Relaxed structures from a DFT study of an adatom of Pd on free-standing monolayer 2H-MoSe2

They can include metastable forms and reference structures, such as a clean host or a free molecule. Learned potentials proposed many of the starting structures, and made any amorphous part.

A slab (Mo36PdSe72), relaxed in HSE06:
109
Lattice="19.6876 0 0 -9.8438 17.05 0 0 0 19" pbc="T T F"
Se 0.004 1.896 6.971
Se 3.284 1.895 6.966
Se 6.564 1.893 6.965
Se 9.844 1.893 6.966
Se 13.123 1.894 6.968
Se 16.403 1.896 6.972
Se -1.641 4.739 6.966
Se 1.642 4.738 6.966
Se 4.922 4.736 6.966
Se 8.204 4.735 6.965
Se 11.485 4.736 6.967
Se 14.764 4.738 6.967
Se -3.281 7.578 6.968
Se 0 7.578 6.968
Se 3.281 7.579 6.966
Se 6.562 7.578 6.965
Se 9.844 7.578 6.965
Se 13.126 7.579 6.966
Se -4.921 10.42 6.967
Se -1.64 10.42 6.967
Se 1.64 10.42 6.967
Se 4.92 10.42 6.966
Se 8.203 10.42 6.967
Se 11.486 10.419 6.966
Se -6.563 13.261 6.968
Se -3.281 13.261 6.967
Se 0.001 13.261 6.968
Se 3.282 13.262 6.969
Se 6.562 13.259 6.968
Se 9.845 13.259 6.967
Se -8.201 16.101 6.966
Se -4.922 16.102 6.968
Se -1.64 16.102 6.967
Se 1.642 16.103 6.969
Se 4.92 16.101 6.968
Se 8.203 16.098 6.972
Mo 0.003 -0.002 8.615
Mo 3.281 0 8.618
Mo 6.563 0 8.617
Mo 9.843 -0.001 8.618
Mo 13.126 -0.001 8.619
Mo -1.64 2.845 8.615
Mo 1.649 2.846 8.616
Mo 4.925 2.841 8.616
Mo 8.203 2.841 8.615
Mo 11.482 2.841 8.617
Mo 14.758 2.846 8.618
Mo -3.281 5.683 8.618
Mo -0.001 5.683 8.618
Mo 3.282 5.686 8.616
Mo 6.563 5.683 8.614
Mo 9.843 5.683 8.615
Mo 13.124 5.686 8.617
Mo -4.922 8.525 8.617
Mo -1.64 8.526 8.618
Mo 1.641 8.525 8.617
Mo 4.922 8.525 8.615
Mo 8.203 8.524 8.615
Mo 11.485 8.525 8.616
Mo -6.563 11.366 8.617
Mo -3.281 11.367 8.618
Mo 0 11.367 8.618
Mo 3.281 11.367 8.618
Mo 6.561 11.365 8.617
Mo 9.846 11.364 8.617
Mo -8.203 14.209 8.618
Mo -4.921 14.208 8.618
Mo -1.641 14.208 8.618
Mo 1.641 14.208 8.618
Mo 4.922 14.209 8.619
Mo 8.203 14.2 8.618
Mo 6.561 17.048 8.616
Se -0.008 1.89 10.28
Se 3.285 1.895 10.267
Se 6.564 1.894 10.266
Se 9.842 1.894 10.267
Se 13.122 1.895 10.269
Se 16.416 1.89 10.28
Se -1.64 4.735 10.268
Se 1.643 4.739 10.267
Se 4.923 4.737 10.264
Se 8.203 4.736 10.264
Se 11.483 4.737 10.265
Se 14.764 4.739 10.268
Se -3.281 7.578 10.267
Se 0 7.578 10.267
Se 3.282 7.579 10.266
Se 6.563 7.577 10.264
Se 9.844 7.577 10.265
Se 13.125 7.579 10.267
Se -4.922 10.42 10.267
Se -1.641 10.42 10.268
Se 1.64 10.419 10.267
Se 4.921 10.418 10.267
Se 8.203 10.417 10.266
Se 11.485 10.418 10.267
Se -6.562 13.261 10.268
Se -3.281 13.261 10.268
Se 0 13.261 10.268
Se 3.281 13.261 10.268
Se 6.561 13.258 10.268
Se 9.846 13.257 10.268
Se -8.204 16.103 10.268
Se -4.922 16.103 10.267
Se -1.641 16.103 10.267
Se 1.64 16.103 10.268
Se 4.924 16.103 10.269
Se 8.204 16.113 10.281
Pd 18.049 0.951 12.035

A slab (Mo36PdSe72), relaxed in HSE06:
109
Lattice="19.6876 0 0 -9.8438 17.05 0 0 0 19" pbc="T T F"
Se 6.557 1.897 7.141
Se 9.844 1.897 7.13
Se 13.131 1.897 7.141
Se 4.92 4.732 7.141
Se 8.202 4.737 7.13
Se 11.485 4.737 7.13
Se 14.768 4.732 7.141
Se -3.281 7.577 7.131
Se 0 7.572 7.135
Se 3.281 7.577 7.13
Se 6.564 7.579 7.13
Se 9.844 7.58 7.13
Se 13.124 7.579 7.13
Se -4.924 10.422 7.13
Se -1.641 10.42 7.127
Se 1.641 10.42 7.127
Se 4.924 10.422 7.13
Se 8.207 10.426 7.141
Se 11.481 10.426 7.141
Se -3.287 13.266 7.135
Se 0 13.263 7.127
Se 3.287 13.266 7.135
Se -1.643 16.105 7.13
Se 1.643 16.105 7.13
Se 0 1.859 7.244
Se 3.274 1.892 7.17
Se 16.413 1.892 7.17
Se -1.639 4.727 7.154
Se 1.639 4.727 7.154
Se -6.57 13.269 7.153
Se 6.571 13.269 7.153
Se 9.844 13.27 7.17
Se -8.235 16.123 7.244
Se -4.931 16.108 7.153
Se 4.932 16.109 7.154
Se 8.236 16.123 7.244
Mo 3.305 0.007 8.832
Mo 6.571 0.001 8.79
Mo 9.844 0.001 8.779
Mo 13.117 0.001 8.79
Mo 16.383 0.007 8.832
Mo 4.926 2.846 8.802
Mo 8.205 2.844 8.782
Mo 11.483 2.844 8.782
Mo 14.761 2.846 8.803
Mo 1.657 2.861 8.832
Mo 18.031 2.861 8.832
Mo -3.285 5.692 8.79
Mo 0 5.689 8.799
Mo 3.285 5.692 8.79
Mo 6.564 5.686 8.782
Mo 9.844 5.685 8.779
Mo 13.123 5.686 8.783
Mo -4.922 8.527 8.779
Mo -1.641 8.529 8.78
Mo 1.641 8.529 8.78
Mo 4.922 8.527 8.779
Mo 8.203 8.524 8.782
Mo 11.485 8.524 8.782
Mo -6.558 11.362 8.79
Mo -3.28 11.367 8.779
Mo 0 11.368 8.776
Mo 3.28 11.367 8.779
Mo 6.558 11.362 8.79
Mo 9.844 11.363 8.802
Mo -4.918 14.208 8.799
Mo -1.639 14.209 8.779
Mo 1.639 14.209 8.779
Mo 4.918 14.208 8.799
Mo 8.196 14.187 8.831
Mo 11.492 14.187 8.831
Mo 0 0.001 8.94
Se 6.576 1.897 10.44
Se 9.844 1.895 10.43
Se 13.112 1.897 10.441
Se 4.93 4.749 10.441
Se 8.206 4.739 10.431
Se 11.482 4.739 10.431
Se 14.758 4.749 10.441
Se -3.283 7.589 10.433
Se 0 7.593 10.435
Se 3.283 7.589 10.433
Se 6.562 7.58 10.431
Se 9.844 7.576 10.431
Se 13.126 7.58 10.431
Se -4.914 10.414 10.433
Se -1.638 10.423 10.428
Se 1.638 10.423 10.428
Se 4.914 10.414 10.433
Se 8.198 10.409 10.44
Se 11.49 10.409 10.44
Se -3.27 13.256 10.435
Se 0 13.26 10.428
Se 3.27 13.256 10.435
Se -1.631 16.101 10.433
Se 1.631 16.101 10.433
Se 3.301 1.908 10.473
Se 16.386 1.908 10.473
Se 0 2.036 10.534
Se -1.653 4.773 10.458
Se 1.653 4.773 10.458
Se -6.538 13.234 10.457
Se 6.538 13.234 10.457
Se 9.844 13.239 10.472
Se -8.083 16.035 10.534
Se 8.083 16.035 10.534
Se -4.885 16.098 10.457
Se 4.885 16.098 10.457
Pd 0 0.002 11.873

A slab (Mo36PdSe72, charge -1, net moment 1 μB), relaxed in HSE06:
109
Lattice="19.6876 0 0 -9.8438 17.05 0 0 0 19" pbc="T T F"
Se 6.558 1.895 7.14
Se 9.844 1.897 7.129
Se 13.129 1.895 7.14
Se 4.92 4.733 7.14
Se 8.202 4.736 7.13
Se 11.486 4.736 7.13
Se 14.768 4.732 7.14
Se -3.28 7.577 7.129
Se 0 7.573 7.134
Se 3.281 7.577 7.129
Se 6.565 7.577 7.129
Se 9.844 7.579 7.13
Se 13.123 7.577 7.129
Se -4.923 10.421 7.129
Se -1.642 10.419 7.125
Se 1.642 10.419 7.125
Se 4.923 10.421 7.129
Se 8.206 10.423 7.14
Se 11.482 10.423 7.14
Se -3.286 13.264 7.134
Se 0 13.263 7.125
Se 3.286 13.264 7.134
Se -1.642 16.103 7.129
Se 1.642 16.103 7.129
Se 0 1.863 7.238
Se 3.275 1.891 7.166
Se 16.412 1.891 7.166
Se -1.641 4.728 7.151
Se 1.641 4.728 7.151
Se -6.57 13.266 7.151
Se 6.57 13.266 7.151
Se 9.844 13.268 7.166
Se -8.231 16.119 7.238
Se -4.929 16.107 7.151
Se 4.929 16.107 7.151
Se 8.231 16.119 7.238
Mo 3.308 0.007 8.825
Mo 9.844 0 8.775
Mo 16.38 0.007 8.825
Mo 4.926 2.844 8.798
Mo 8.205 2.843 8.779
Mo 11.482 2.843 8.779
Mo 14.762 2.844 8.798
Mo 1.66 2.862 8.825
Mo 18.028 2.862 8.825
Mo -3.284 5.693 8.785
Mo 0 5.689 8.794
Mo 3.284 5.693 8.785
Mo 6.565 5.685 8.779
Mo 9.844 5.684 8.776
Mo 13.123 5.685 8.779
Mo -4.922 8.525 8.775
Mo -1.641 8.528 8.776
Mo 1.641 8.528 8.776
Mo 4.922 8.526 8.775
Mo 8.203 8.523 8.779
Mo 11.484 8.523 8.779
Mo -6.556 11.36 8.785
Mo -3.279 11.365 8.776
Mo 0 11.367 8.772
Mo 3.279 11.365 8.776
Mo 6.556 11.36 8.785
Mo 9.844 11.362 8.798
Mo -4.917 14.206 8.794
Mo -1.638 14.208 8.776
Mo 1.638 14.208 8.776
Mo 4.917 14.206 8.794
Mo 8.196 14.182 8.825
Mo 11.492 14.182 8.825
Mo -3.272 17.048 8.786
Mo 3.272 17.048 8.785
Mo 0 0 8.925
Se 6.576 1.895 10.434
Se 9.844 1.895 10.425
Se 13.112 1.894 10.433
Se 4.928 4.748 10.433
Se 8.205 4.737 10.426
Se 11.483 4.737 10.426
Se 14.759 4.748 10.434
Se 1.654 4.771 10.45
Se -3.282 7.588 10.427
Se 0 7.592 10.428
Se 3.282 7.588 10.427
Se 6.562 7.578 10.425
Se 9.844 7.576 10.426
Se 13.125 7.578 10.425
Se -4.914 10.414 10.427
Se -1.639 10.421 10.422
Se 1.639 10.421 10.422
Se 4.914 10.414 10.427
Se 8.196 10.408 10.434
Se 11.491 10.408 10.434
Se -6.539 13.233 10.45
Se 6.539 13.233 10.45
Se -3.269 13.254 10.428
Se 0 13.259 10.422
Se 3.269 13.254 10.428
Se -1.631 16.099 10.427
Se 1.631 16.099 10.427
Se 4.885 16.097 10.45
Se 3.3 1.906 10.465
Se 16.388 1.906 10.465
Se 0 2.031 10.52
Se -1.654 4.771 10.45
Se 9.844 13.24 10.465
Se -8.085 16.035 10.521
Se 8.085 16.035 10.521
Se -4.885 16.097 10.45
Pd 0 0 11.875

A slab (Mo36PdSe72, charge -1, net moment 1 μB), relaxed in HSE06:
109
Lattice="19.6876 0 0 -9.8438 17.05 0 0 0 19" pbc="T T F"
Se 9.843 1.895 7.147
Se 8.199 4.734 7.147
Se 11.485 4.739 7.146
Se -3.277 7.583 7.144
Se 3.279 7.573 7.148
Se 6.563 7.576 7.148
Se 9.846 7.577 7.147
Se 13.13 7.581 7.143
Se -4.916 10.421 7.144
Se -1.639 10.42 7.142
Se 1.64 10.417 7.144
Se 4.924 10.419 7.149
Se -0.002 13.261 7.144
Se 3.277 13.258 7.145
Se -1.646 16.103 7.147
Se 1.642 16.104 7.148
Se 3.263 1.884 7.19
Se 6.551 1.893 7.158
Se 13.132 1.905 7.159
Se 16.406 1.942 7.153
Se -1.638 4.737 7.172
Se 1.634 4.722 7.17
Se 4.915 4.727 7.158
Se 14.766 4.75 7.154
Se 0.001 7.574 7.15
Se 8.216 10.42 7.16
Se 11.496 10.413 7.155
Se 9.883 13.237 7.154
Se -6.561 13.263 7.172
Se -3.284 13.263 7.15
Se 6.567 13.262 7.179
Se -4.937 16.103 7.17
Se 4.927 16.105 7.179
Se -0.016 1.845 7.265
Se -8.253 16.114 7.264
Se 8.194 16.097 7.299
Mo 9.839 -0.001 8.794
Mo 13.109 0.009 8.805
Mo 16.338 0.119 8.847
Mo 4.92 2.84 8.818
Mo 8.201 2.84 8.798
Mo 11.481 2.848 8.798
Mo 1.645 2.857 8.848
Mo 14.765 2.873 8.818
Mo 18.018 2.871 8.847
Mo -3.285 5.704 8.805
Mo 0.001 5.695 8.815
Mo 3.28 5.686 8.806
Mo 6.56 5.682 8.798
Mo 9.843 5.682 8.795
Mo 13.123 5.695 8.798
Mo -4.916 8.528 8.794
Mo -1.639 8.53 8.796
Mo 1.639 8.526 8.796
Mo 4.919 8.521 8.795
Mo 8.207 8.518 8.798
Mo 11.493 8.517 8.798
Mo 6.563 11.347 8.806
Mo -6.547 11.353 8.805
Mo -3.276 11.365 8.796
Mo -0.002 11.365 8.792
Mo 3.273 11.365 8.796
Mo 9.87 11.351 8.818
Mo 8.27 14.09 8.848
Mo -4.912 14.203 8.814
Mo -1.64 14.206 8.796
Mo 1.635 14.202 8.796
Mo 4.888 14.187 8.816
Mo 11.495 14.169 8.847
Mo -6.546 17.046 8.847
Mo -3.279 17.047 8.805
Mo 9.837 17.046 8.96
Se 9.843 1.894 10.444
Se 8.203 4.736 10.445
Se 11.482 4.741 10.445
Se 3.281 7.585 10.448
Se 6.561 7.577 10.444
Se 9.847 7.572 10.445
Se 13.131 7.581 10.448
Se -1.636 10.422 10.445
Se 1.636 10.419 10.445
Se 4.915 10.411 10.447
Se -0.002 13.258 10.444
Se -1.634 16.099 10.447
Se 1.631 16.101 10.447
Se 3.291 1.9 10.485
Se 6.57 1.893 10.455
Se 13.114 1.906 10.452
Se 16.378 1.961 10.521
Se 4.925 4.743 10.455
Se -1.652 4.781 10.471
Se 1.648 4.768 10.473
Se 14.756 4.766 10.457
Se -3.28 7.595 10.45
Se 0 7.593 10.452
Se -4.907 10.412 10.45
Se 8.208 10.403 10.453
Se 11.505 10.396 10.458
Se -6.53 13.228 10.471
Se 3.259 13.248 10.459
Se 6.537 13.226 10.465
Se 9.886 13.204 10.521
Se -3.267 13.254 10.452
Se 8.034 16.006 10.505
Se -4.891 16.093 10.473
Se 4.88 16.098 10.464
Se -0.013 2.027 10.552
Se -8.094 16.025 10.551
Pd 9.794 17.021 11.858

A slab (Mo36PdSe72), relaxed in HSE06:
109
Lattice="19.6876 0 0 -9.8438 17.05 0 0 0 19" pbc="T T F"
Se 6.556 1.894 7.141
Se 9.843 1.895 7.13
Se 13.129 1.894 7.141
Se 4.918 4.73 7.141
Se 8.201 4.735 7.13
Se 11.484 4.735 7.13
Se 14.766 4.73 7.141
Se -3.283 7.575 7.13
Se -0.001 7.57 7.135
Se 3.28 7.575 7.13
Se 6.562 7.576 7.13
Se 9.842 7.578 7.13
Se 13.123 7.576 7.13
Se -4.925 10.42 7.13
Se -1.643 10.418 7.127
Se 1.64 10.418 7.127
Se 4.922 10.42 7.13
Se 8.205 10.423 7.141
Se 11.479 10.423 7.141
Se -3.288 13.264 7.135
Se -0.001 13.261 7.127
Se 3.286 13.264 7.136
Se -1.644 16.103 7.13
Se 1.641 16.103 7.13
Se -0.001 1.856 7.244
Se 3.273 1.889 7.17
Se 16.412 1.889 7.17
Se -1.641 4.725 7.153
Se 1.638 4.725 7.153
Se -6.572 13.266 7.154
Se 6.569 13.266 7.154
Se 9.842 13.268 7.17
Se -8.237 16.12 7.244
Se -4.932 16.106 7.153
Se 4.93 16.106 7.154
Se 8.235 16.121 7.245
Mo 3.304 0.004 8.831
Mo 9.843 -0.001 8.779
Mo 16.381 0.005 8.832
Mo 4.925 2.843 8.802
Mo 8.204 2.842 8.782
Mo 11.481 2.842 8.783
Mo 14.76 2.843 8.802
Mo 1.656 2.859 8.831
Mo 18.029 2.858 8.831
Mo -3.286 5.69 8.79
Mo -0.001 5.687 8.799
Mo 3.283 5.69 8.79
Mo 6.563 5.684 8.782
Mo 9.843 5.682 8.779
Mo 13.122 5.683 8.783
Mo -4.923 8.524 8.779
Mo -1.643 8.526 8.779
Mo 1.64 8.526 8.779
Mo 4.92 8.524 8.779
Mo 8.202 8.522 8.783
Mo 11.483 8.522 8.783
Mo -6.559 11.359 8.79
Mo -3.281 11.364 8.78
Mo -0.001 11.366 8.776
Mo 3.278 11.364 8.78
Mo 6.556 11.359 8.79
Mo 9.843 11.361 8.803
Mo -4.919 14.205 8.799
Mo -1.64 14.207 8.779
Mo 1.637 14.207 8.78
Mo 4.917 14.205 8.799
Mo 8.195 14.183 8.832
Mo 11.49 14.184 8.832
Mo -3.275 17.048 8.79
Mo 3.272 17.048 8.79
Mo -0.001 -0.001 8.941
Se 6.574 1.894 10.44
Se 9.842 1.893 10.431
Se 13.111 1.894 10.44
Se 4.928 4.746 10.44
Se 8.204 4.737 10.431
Se 11.48 4.737 10.431
Se 14.757 4.746 10.441
Se -3.285 7.587 10.433
Se -0.001 7.59 10.435
Se 3.282 7.587 10.433
Se 6.561 7.577 10.431
Se 9.843 7.574 10.431
Se 13.125 7.577 10.431
Se -4.915 10.412 10.433
Se -1.64 10.42 10.428
Se 1.637 10.42 10.428
Se 4.913 10.412 10.433
Se 8.196 10.407 10.441
Se 11.489 10.407 10.441
Se -3.271 13.254 10.435
Se -0.001 13.257 10.428
Se 3.269 13.254 10.435
Se -1.632 16.098 10.433
Se 1.629 16.098 10.433
Se 3.3 1.905 10.472
Se 16.385 1.905 10.473
Se -0.001 2.035 10.535
Se -1.655 4.77 10.457
Se 1.652 4.771 10.458
Se -6.54 13.231 10.457
Se 6.537 13.231 10.458
Se 9.843 13.237 10.473
Se -8.082 16.031 10.535
Se 8.079 16.031 10.535
Se -4.886 16.095 10.458
Se 4.884 16.095 10.458
Pd -0.001 -0.001 11.873

A slab (Mo36PdSe72, charge -2), relaxed in HSE06:
109
Lattice="19.6876 0 0 -9.8438 17.05 0 0 0 19" pbc="T T F"
Se 6.557 1.893 7.137
Se 9.843 1.897 7.127
Se 13.128 1.893 7.138
Se -1.643 4.726 7.149
Se 1.64 4.726 7.148
Se 4.919 4.732 7.138
Se 8.2 4.734 7.127
Se 11.485 4.734 7.127
Se 14.767 4.732 7.138
Se -3.281 7.574 7.126
Se -0.001 7.572 7.132
Se 3.279 7.575 7.126
Se 6.564 7.575 7.127
Se 9.843 7.579 7.127
Se 13.121 7.575 7.127
Se -4.924 10.421 7.126
Se -1.644 10.417 7.123
Se 1.641 10.417 7.123
Se 4.922 10.42 7.126
Se 8.204 10.422 7.138
Se 11.481 10.422 7.137
Se -6.572 13.264 7.148
Se -3.287 13.262 7.132
Se -0.001 13.262 7.123
Se 3.284 13.262 7.132
Se 6.569 13.264 7.148
Se -4.931 16.107 7.148
Se -1.645 16.102 7.126
Se 1.642 16.102 7.126
Se 4.928 16.107 7.148
Se -0.001 1.863 7.234
Se 3.273 1.889 7.163
Se 16.412 1.889 7.163
Se 9.842 13.268 7.163
Se -8.231 16.117 7.234
Se 8.228 16.117 7.234
Mo 3.306 0.006 8.82
Mo 9.842 -0.001 8.77
Mo 16.379 0.006 8.82
Mo 4.924 2.843 8.793
Mo 8.204 2.842 8.774
Mo 11.481 2.842 8.774
Mo 14.761 2.842 8.793
Mo 1.658 2.86 8.82
Mo 18.027 2.859 8.82
Mo -3.285 5.691 8.781
Mo -0.001 5.686 8.789
Mo 3.283 5.691 8.78
Mo 6.563 5.683 8.774
Mo 9.843 5.682 8.771
Mo 13.122 5.684 8.774
Mo -4.923 8.524 8.77
Mo -1.643 8.526 8.771
Mo 1.64 8.526 8.771
Mo 4.92 8.524 8.77
Mo 8.202 8.522 8.774
Mo 11.483 8.522 8.774
Mo -6.557 11.359 8.78
Mo -3.281 11.364 8.771
Mo -0.001 11.366 8.767
Mo 3.278 11.363 8.771
Mo 6.555 11.359 8.78
Mo 9.842 11.362 8.793
Mo -4.92 14.205 8.789
Mo -1.64 14.207 8.771
Mo 1.637 14.207 8.771
Mo 4.917 14.205 8.789
Mo 8.195 14.181 8.82
Mo 11.49 14.181 8.82
Mo -3.273 17.047 8.78
Mo 3.271 17.047 8.78
Mo -0.001 -0.001 8.916
Se 6.575 1.893 10.426
Se 9.842 1.894 10.417
Se 13.11 1.893 10.426
Se 4.927 4.747 10.426
Se 8.203 4.736 10.418
Se 11.482 4.736 10.418
Se 14.758 4.747 10.426
Se -1.656 4.768 10.443
Se 1.653 4.769 10.443
Se -3.283 7.586 10.42
Se -0.001 7.591 10.421
Se 3.28 7.586 10.42
Se 6.562 7.576 10.417
Se 9.843 7.575 10.418
Se 13.123 7.577 10.417
Se -4.915 10.413 10.419
Se -1.641 10.419 10.415
Se 1.638 10.419 10.415
Se 4.912 10.413 10.42
Se 8.194 10.407 10.426
Se 11.491 10.407 10.426
Se -6.542 13.231 10.442
Se 6.539 13.231 10.443
Se -3.271 13.253 10.42
Se -0.002 13.259 10.414
Se 3.268 13.253 10.42
Se -4.887 16.097 10.442
Se -1.633 16.097 10.419
Se 1.63 16.097 10.419
Se 4.884 16.097 10.443
Se 3.297 1.903 10.457
Se 16.388 1.903 10.458
Se -0.001 2.026 10.511
Se 9.842 13.24 10.458
Se -8.09 16.036 10.511
Se 8.086 16.035 10.511
Pd 9.841 17.047 11.877

A slab (Mo36PdSe72, charge -2), relaxed in HSE06:
109
Lattice="19.6876 0 0 -9.8438 17.05 0 0 0 19" pbc="T T F"
Se 6.554 1.896 7.146
Se 9.842 1.893 7.131
Se 13.13 1.895 7.146
Se 4.919 4.727 7.146
Se 8.2 4.734 7.138
Se 11.483 4.735 7.137
Se 14.765 4.728 7.145
Se -3.284 7.576 7.135
Se -0.001 7.57 7.136
Se 3.282 7.575 7.137
Se 6.561 7.577 7.131
Se 9.842 7.577 7.137
Se 13.124 7.576 7.13
Se -4.925 10.417 7.135
Se -1.642 10.418 7.134
Se 1.64 10.418 7.134
Se 4.922 10.418 7.137
Se 8.207 10.423 7.146
Se 11.477 10.423 7.145
Se -3.288 13.264 7.135
Se -0.001 13.261 7.134
Se 3.287 13.264 7.137
Se -1.642 16.104 7.136
Se 1.639 16.104 7.137
Se -0.002 1.861 7.248
Se 3.276 1.891 7.167
Se 16.409 1.891 7.166
Se -1.639 4.728 7.156
Se 1.636 4.728 7.158
Se -6.568 13.266 7.157
Se 6.567 13.267 7.158
Se 9.842 13.265 7.166
Se -8.233 16.119 7.248
Se -4.931 16.103 7.158
Se 4.929 16.103 7.159
Se 8.233 16.119 7.249
Mo 3.308 0.015 8.829
Mo 6.568 -0.001 8.789
Mo 9.842 0.005 8.779
Mo 13.117 0 8.79
Mo 16.378 0.015 8.829
Mo 4.919 2.84 8.802
Mo 8.208 2.836 8.782
Mo 11.476 2.837 8.782
Mo 14.765 2.84 8.801
Mo 1.667 2.856 8.829
Mo 18.017 2.858 8.828
Mo -0.002 5.695 8.797
Mo 3.284 5.688 8.79
Mo 6.56 5.69 8.782
Mo 9.842 5.682 8.779
Mo 13.124 5.69 8.781
Mo 16.401 5.688 8.788
Mo -1.637 8.521 8.779
Mo 1.634 8.521 8.78
Mo 4.926 8.521 8.779
Mo 8.195 8.52 8.782
Mo 11.489 8.52 8.781
Mo 14.759 8.521 8.778
Mo -3.282 11.372 8.779
Mo -0.001 11.366 8.776
Mo 3.28 11.372 8.78
Mo 6.558 11.36 8.79
Mo 9.842 11.366 8.801
Mo 13.127 11.359 8.788
Mo -4.913 14.201 8.797
Mo -1.647 14.204 8.78
Mo 1.644 14.204 8.78
Mo 4.911 14.201 8.799
Mo 8.202 14.175 8.829
Mo 11.484 14.174 8.828
Mo 0 0 8.932
Se 6.572 1.896 10.435
Se 9.842 1.892 10.429
Se 13.113 1.896 10.434
Se 4.928 4.743 10.435
Se 8.204 4.736 10.424
Se 11.481 4.737 10.423
Se 14.756 4.743 10.434
Se -1.653 4.771 10.45
Se 1.649 4.771 10.45
Se -3.287 7.587 10.426
Se -0.002 7.588 10.434
Se 3.283 7.587 10.427
Se 6.56 7.578 10.43
Se 9.842 7.574 10.423
Se 13.126 7.578 10.428
Se -4.917 10.41 10.426
Se -1.64 10.419 10.421
Se 1.637 10.42 10.422
Se 4.913 10.41 10.427
Se 8.199 10.408 10.435
Se 11.486 10.408 10.433
Se -6.538 13.233 10.449
Se -3.273 13.254 10.434
Se -0.002 13.257 10.422
Se 3.27 13.254 10.435
Se -1.632 16.1 10.427
Se 1.628 16.1 10.427
Se 3.301 1.905 10.471
Se 16.383 1.907 10.471
Se -0.002 2.033 10.521
Se 6.537 13.234 10.452
Se 9.843 13.235 10.47
Se -8.084 16.032 10.521
Se 8.086 16.035 10.519
Se -4.888 16.092 10.45
Se 4.885 16.094 10.451
Pd 0.005 0.003 11.87

A slab (Mo36PdSe72, charge +1, net moment 1 μB), relaxed in r2SCAN+rVV10:
109
Lattice="19.822 0 0 -9.911 17.1663 0 0 0 19" pbc="T T F"
Se 9.911 1.912 7.141
Se 8.261 4.771 7.141
Se 11.561 4.771 7.141
Se -3.305 7.628 7.144
Se 0 7.625 7.149
Se 3.305 7.628 7.144
Se 6.608 7.631 7.143
Se 9.911 7.635 7.142
Se 13.214 7.631 7.143
Se -4.958 10.494 7.144
Se -1.651 10.489 7.141
Se 1.651 10.489 7.141
Se 4.958 10.494 7.144
Se -3.311 13.355 7.148
Se 0 13.354 7.14
Se 3.311 13.355 7.148
Se -1.652 16.213 7.14
Se 1.652 16.213 7.14
Se 3.304 1.908 7.176
Se 6.603 1.91 7.153
Se 13.219 1.91 7.153
Se 16.518 1.908 7.176
Se -1.65 4.756 7.173
Se 1.651 4.756 7.173
Se 4.957 4.768 7.153
Se 14.865 4.768 7.153
Se 8.265 10.496 7.154
Se 11.558 10.496 7.154
Se -6.614 13.357 7.166
Se 6.614 13.357 7.166
Se 9.911 13.362 7.186
Se -4.965 16.219 7.168
Se 4.965 16.219 7.167
Se 0 1.878 7.253
Se -8.292 16.231 7.254
Se 8.292 16.231 7.254
Mo 3.323 0.015 8.85
Mo 6.62 0 8.81
Mo 9.911 0.001 8.798
Mo 13.202 0 8.81
Mo 16.498 0.015 8.85
Mo 4.96 2.869 8.823
Mo 8.261 2.865 8.802
Mo 11.561 2.865 8.802
Mo 14.862 2.869 8.823
Mo 0 5.732 8.823
Mo 3.31 5.73 8.812
Mo 6.614 5.725 8.803
Mo 9.911 5.727 8.8
Mo 13.209 5.725 8.803
Mo 16.512 5.73 8.812
Mo -4.956 8.587 8.801
Mo -1.654 8.583 8.802
Mo 1.654 8.583 8.802
Mo 4.956 8.587 8.801
Mo 8.258 8.582 8.804
Mo 11.564 8.582 8.804
Mo -6.605 11.438 8.812
Mo -3.301 11.443 8.801
Mo 0 11.446 8.798
Mo 3.301 11.443 8.801
Mo 6.605 11.438 8.812
Mo 9.911 11.442 8.826
Mo -4.952 14.304 8.82
Mo -1.652 14.306 8.8
Mo 1.652 14.306 8.8
Mo 4.953 14.304 8.82
Mo 0 0.014 8.949
Mo 1.68 2.864 8.855
Mo 18.142 2.865 8.855
Mo 8.248 14.282 8.854
Mo 11.574 14.282 8.855
Se 3.333 1.919 10.508
Se 6.622 1.91 10.468
Se 9.911 1.909 10.458
Se 13.2 1.91 10.468
Se 16.489 1.919 10.508
Se -1.668 4.802 10.484
Se 1.668 4.802 10.484
Se 4.968 4.783 10.471
Se 8.265 4.772 10.461
Se 11.557 4.771 10.461
Se 14.854 4.783 10.471
Se -3.309 7.64 10.464
Se 0 7.645 10.469
Se 3.309 7.64 10.464
Se 6.607 7.631 10.461
Se 9.911 7.629 10.461
Se 13.215 7.631 10.461
Se -4.948 10.486 10.464
Se -1.649 10.492 10.459
Se 1.649 10.492 10.459
Se 4.948 10.486 10.464
Se 8.255 10.479 10.472
Se 11.567 10.479 10.472
Se -6.58 13.322 10.489
Se -3.293 13.346 10.465
Se 3.293 13.346 10.465
Se 6.58 13.322 10.489
Se 9.911 13.331 10.503
Se 0 13.352 10.457
Se -4.918 16.211 10.483
Se -1.64 16.21 10.463
Se 1.64 16.21 10.462
Se 4.918 16.211 10.483
Se 0 2.061 10.573
Se -8.131 16.143 10.565
Se 8.132 16.143 10.564
Pd 0.001 0.019 11.86
